Cubic KAgVF6 from first principles

This crystal was built from KNaVF6 (F-43m; itself a randomly generated crystal) by replacing Na by Ag.

Method
Structure relaxed by PBEsol in the program VASP. Also run on that structure: the hybrid HSE06 (VASP). Relaxed separately: PBE+U (GPAW; U = 3.25 eV on V 3d) and the machine-learned potential PET-OMat-S.

Computing times, on virtual CPUs of a shared server
Method | k-points | One run
PBEsol (VASP) | 7×7×7 | not given
PBE+U (GPAW) | 7×7×7 | 3.1 min on 2 CPUs
HSE06 (VASP) | 4×4×4 | not given
PET-OMat-S | n/a | under 1 s on 1 CPU
One run is the wall time to compute the 9-atom cell from scratch, at fixed geometry with those k-points, plus any analysis of its bands, orbitals and charges, which differs between methods.

Bulk KAgVF6 was computed with parallel spins. At its relaxed geometry under PBEsol, one antiparallel start ends within 15 meV per magnetic atom, so the true order is left open.

Structure
The crystal is cubic (F-43m). Its primitive cell in extended XYZ format, in Å:
9
Lattice="-2.9785 -2.9785 4.2122 0 -5.957 0 2.9785 -2.9785 4.2122" pbc="T T T"
F 1.31 -1.668 2.106
F 0 -2.978 3.959
F -1.31 -1.668 2.106
F 0 -2.978 0.253
F -1.31 -4.289 2.106
F 1.31 -4.289 2.106
Ag 0 -8.935 6.318
K 0 -5.957 4.212
V 0 -2.978 2.106

Stability
At 0 K, PET-OMat-S finds it unstable, with imaginary vibration at the zone centre (down to 52i cm⁻¹).

Properties
Property | Method and value
Band gap (eV) | PBEsol gives 0.00, HSE06 gives 0.79, PBE+U gives 0.00
Formation energy (eV/atom) | PBEsol gives −2.447
Spin moment per atom (μB) | PBEsol gives 0.11, HSE06 gives 0.11, PBE+U gives 0.11
Volume per atom (Å³) | PBEsol gives 16.61, PBE+U gives 17.88, PET-OMat-S gives 17.87
Bulk modulus (GPa) | PET-OMat-S gives 36

It has no band gap in PBEsol.